Relaxed structures from a DFT study of N on O's site in amorphous In-Ga oxide (In:Ga = 3:1)

They can include metastable forms and reference structures, such as a clean host or a free molecule. Learned potentials proposed many of the starting structures, and made any amorphous part.

A periodic cell (Ga18In54NO107, charge -1), relaxed in HSE06:
180
Lattice="13.3473 0 0 0 13.3473 0 0 0 13.3473" pbc="T T T"
In 10.192 4.476 0.006
In 8.47 12.255 0.069
O 10.401 0.31 0.243
O 3.612 4.825 0.312
In 7.976 6.972 0.272
Ga 5.497 5.147 0.547
O 7.278 0.515 0.724
O 4.349 0.621 0.759
In 3.784 2.67 0.832
In 10.38 9.859 0.816
O 1.904 1.593 0.876
O 5.805 3.377 0.932
In 0.356 10.917 0.877
In 1.888 5.841 1.149
O 7.053 11.004 1.161
O 9.426 5.985 1.316
O 0.005 6.856 1.331
In 3.119 9.085 1.292
In 0.131 2.552 1.523
O 11.562 3.907 1.501
O 6.293 6.477 1.535
In 2.64 13.1 1.625
In 7.475 2.294 1.815
O 8.967 8.611 1.754
O 9.6 11.64 1.824
O 5.095 9.285 2.039
O 3.28 11.129 2.03
O 11.987 10.045 2.128
O 1.274 9.435 2.241
Ga 10.468 13.341 2.194
O 3.091 7.157 2.26
O 11.914 1.318 2.389
O 1.033 4.428 2.457
O 0.81 12.254 2.49
O 9.191 1.217 2.747
Ga 9.588 7.143 2.764
In 12.454 5.331 2.851
In 12.97 8.286 2.935
In 8.072 10.342 2.864
O 3.651 2.995 2.963
O 8.435 3.811 3.011
In 5.105 11.27 3.045
In 10.39 2.829 3.202
O 11.322 7.064 3.24
In 5.616 7.549 3.159
O 0.999 1.903 3.456
O 3.94 13.272 3.494
O 6.373 1.643 3.631
O 11.409 12.481 3.678
Ga 4.565 1.663 3.761
In 1.855 10.851 3.782
O 6.882 11.809 3.834
In 13.163 0.314 3.864
Ga 11.432 10.694 3.889
Ga 7.618 5.103 4.023
O 6.913 8.968 3.996
O 5.845 5.627 4.145
O 8.463 6.756 4.135
In 1.996 3.489 4.24
O 11.796 3.899 4.223
In 2.45 7.091 4.23
O 9.711 10.055 4.239
O 0.421 6.648 4.28
O 12.832 9.682 4.602
O 3.834 10.902 4.775
O 4.305 7.747 4.934
In 7.088 0.206 4.963
O 2.021 9.077 5.07
O 1.475 12.504 5.121
O 2.829 5.238 5.162
O 3.879 1.715 5.56
O 10.083 2.167 5.609
O 7.949 4.567 5.743
In 7.544 8.162 5.748
In 3.565 12.88 5.654
O 12.456 0.819 5.818
Ga 3.958 9.383 5.818
Ga 9.318 10.97 5.785
O 8.769 12.707 5.829
In 4.771 5.7 5.959
In 11.994 3.057 6.145
O 0.716 3.618 6.098
Ga 0.5 9.213 6.132
Ga 8.57 2.954 6.226
In 0.285 5.758 6.247
O 11.012 11.312 6.332
O 5.567 12.799 6.303
O 7.176 1.772 6.52
In 10.589 0.187 6.607
O 11.632 5.378 6.599
O 5.714 9.537 6.579
O 6.319 6.882 6.891
O 8.287 9.937 6.882
In 0.437 12.734 6.904
O 0.388 7.693 7.133
In 5.008 2.229 7.193
O 8.956 7.151 7.224
O 0.341 10.601 7.297
O 5.448 4.262 7.442
In 6.444 11.295 7.492
Ga 10.703 6.575 7.553
O 3.313 9.328 7.586
In 7.687 5.424 7.665
O 3.846 6.468 7.84
O 2.652 12.401 7.757
O 0.934 1.112 8.033
O 8.735 3.557 7.995
O 11.228 8.317 8.121
O 0.942 5.248 8.195
In 5.141 8.272 8.228
In 11.786 10.675 8.182
O 12.09 12.765 8.197
O 11.853 2.693 8.262
In 1.264 3.208 8.302
O 9.619 0.715 8.423
O 3.186 2.258 8.609
In 8.965 8.874 8.635
In 7.741 1.525 8.693
Ga 3.193 10.818 8.667
Ga 2.302 6.268 8.825
O 5.726 1.361 8.893
Ga 2.379 0.447 9.043
O 4.971 11.149 9.018
O 7.389 12.439 9.013
O 10.353 5.643 9.166
In 13.063 7.993 9.194
O 6.968 8.768 9.204
In 4.96 5.223 9.348
O 10.021 10.678 9.363
In 12.602 1.004 9.464
In 10.349 3.545 9.461
O 7.058 5.736 9.653
O 1.636 7.633 9.8
In 9.383 12.569 9.883
O 2.958 4.949 9.978
O 12.666 9.944 10.073
O 4.658 7.491 10.221
O 0.483 2.657 10.294
O 2.467 10.311 10.261
In 5.655 12.622 10.318
O 8.491 2.676 10.39
O 0.875 13.124 10.398
O 3.485 0.179 10.48
In 4.462 2.109 10.507
O 9.561 8.182 10.503
O 11.145 0.305 10.835
O 5.484 3.843 10.767
Ga 10.421 6.584 10.76
In 6.705 7.487 10.825
O 12.264 6.93 10.881
In 10.841 9.728 11.195
In 2.886 8.42 11.26
In 0.858 11.149 11.264
In 7.438 4.156 11.435
O 5.89 0.994 11.52
N 10.982 3.346 11.587
O 8.49 13.278 11.562
Ga 12.81 3.066 11.809
In 2.305 4.556 11.85
O 9.253 5.799 11.949
O 3.043 2.563 12.022
In 1.782 0.818 12.12
In 9.494 1.695 12.051
O 5.766 11.77 12.267
O 6.543 5.752 12.44
O 1.856 6.663 12.479
O 7.181 8.51 12.509
O 9.581 10.734 12.462
Ga 11.859 13.296 12.517
O 12.46 11.569 12.627
O 13.055 1.374 12.733
In 13.253 7.619 12.666
O 1.068 9.433 12.672
O 4.044 9.001 12.826
O 0.571 4.061 12.921
O 11.445 8.626 12.88
Ga 5.778 0.131 13.111
O 1.742 12.254 13.074
O 8.502 3.177 13.236
In 5.863 9.918 13.273
